Relaxed crystal structures

Al2Si2O7 (P21/c), relaxed in r2SCAN:
{"group": "P2_1/c", "cell": {"a": 6.145, "b": 7.807, "c": 8.757, "beta": 100.81}, "sites": [["Al", "4e", 0.1486, 0.1222, 0.4649], ["Al", "4e", 0.2999, 0.3912, 0.6805], ["Si", "4e", 0.3555, 0.7532, 0.5363], ["Si", "4e", 0.1928, 0.02, 0.8144], ["O", "4e", 0.6112, 0.1315, 0.1216], ["O", "4e", 0.4245, 0.1304, 0.3971], ["O", "4e", 0.17, 0.3628, 0.4652], ["O", "4e", 0.2569, 0.3552, 0.1791], ["O", "4e", 0.6823, 0.3854, 0.3409], ["O", "4e", 0.0299, 0.0891, 0.252], ["O", "4e", 0.8537, 0.3836, 0.0051]]}

Hf2B2O7 (Pnma), relaxed in r2SCAN:
{"group": "Pnma", "cell": {"a": 12.58, "b": 7.381, "c": 4.593}, "sites": [["Hf", "8d", 0.1237, 0.0139, 0.1724], ["B", "4c", 0.1832, 0.25, 0.6178], ["B", "4c", 0.4605, 0.25, 0.1265], ["O", "4c", 0.0827, 0.25, 0.432], ["O", "4c", 0.158, 0.25, 0.9219], ["O", "4c", 0.4027, 0.25, 0.8542], ["O", "8d", 0.0474, 0.5829, 0.7908], ["O", "8d", 0.2352, 0.0877, 0.5089]]}

Hf2B2O7 (P41212), relaxed in r2SCAN:
{"group": "P4_12_12", "cell": {"a": 6.093, "c": 11.182}, "sites": [["Hf", "8b", 0.8744, 0.34, 0.1284], ["B", "8b", 0.8933, 0.1523, 0.6325], ["O", "4a", 0.3094, 0.3094, 0], ["O", "8b", 0.0604, 0.9846, 0.6283], ["O", "8b", 0.0604, 0.3397, 0.5739], ["O", "8b", 0.7029, 0.1465, 0.5524]]}

Hf2B2O7 (P-1), relaxed in r2SCAN:
{"group": "P-1", "cell": {"a": 5.953, "b": 6.151, "c": 10.931, "alpha": 91.5, "beta": 88.14, "gamma": 88.11}, "sites": [["Hf", "2i", 0.9174, 0.3186, 0.1128], ["Hf", "2i", 0.8698, 0.0524, 0.3562], ["Hf", "2i", 0.366, 0.7021, 0.3841], ["Hf", "2i", 0.6313, 0.8176, 0.0999], ["B", "2i", 0.1538, 0.8404, 0.1258], ["B", "2i", 0.4613, 0.3207, 0.1776], ["B", "2i", 0.3572, 0.2509, 0.4116], ["B", "2i", 0.1574, 0.4037, 0.627], ["O", "2i", 0.6134, 0.4838, 0.1231], ["O", "2i", 0.6116, 0.1293, 0.1999], ["O", "2i", 0.2847, 0.2911, 0.0923], ["O", "2i", 0.3725, 0.3915, 0.304], ["O", "2i", 0.5803, 0.1661, 0.4426], ["O", "2i", 0.2043, 0.078, 0.4106], ["O", "2i", 0.3017, 0.4273, 0.5127], ["O", "2i", 0.3036, 0.2399, 0.6964], ["O", "2i", 0.972, 0.2685, 0.5992], ["O", "2i", 0.1002, 0.607, 0.6911], ["O", "2i", 0.3253, 0.7796, 0.2049], ["O", "2i", -0.0082, 0.6693, 0.0835], ["O", "2i", 0.9995, 0.009, 0.1786], ["O", "2i", 0.278, 0.894, 0.0125]]}

Si2B2O7 (P21/c), relaxed in r2SCAN:
{"group": "P2_1/c", "cell": {"a": 5.646, "b": 7.19, "c": 8.123, "beta": 100.77}, "sites": [["Si", "4e", 0.1491, 0.122, 0.4618], ["Si", "4e", 0.3148, 0.3978, 0.6753], ["B", "4e", 0.352, 0.7471, 0.5374], ["B", "4e", 0.1967, 0.0168, 0.8155], ["O", "4e", 0.6069, 0.1278, 0.1199], ["O", "4e", 0.4283, 0.1271, 0.3944], ["O", "4e", 0.1669, 0.365, 0.4606], ["O", "4e", 0.2613, 0.3562, 0.1778], ["O", "4e", 0.6908, 0.3761, 0.3438], ["O", "4e", 0.0263, 0.0883, 0.2489], ["O", "4e", 0.8526, 0.3806, 0.0076]]}
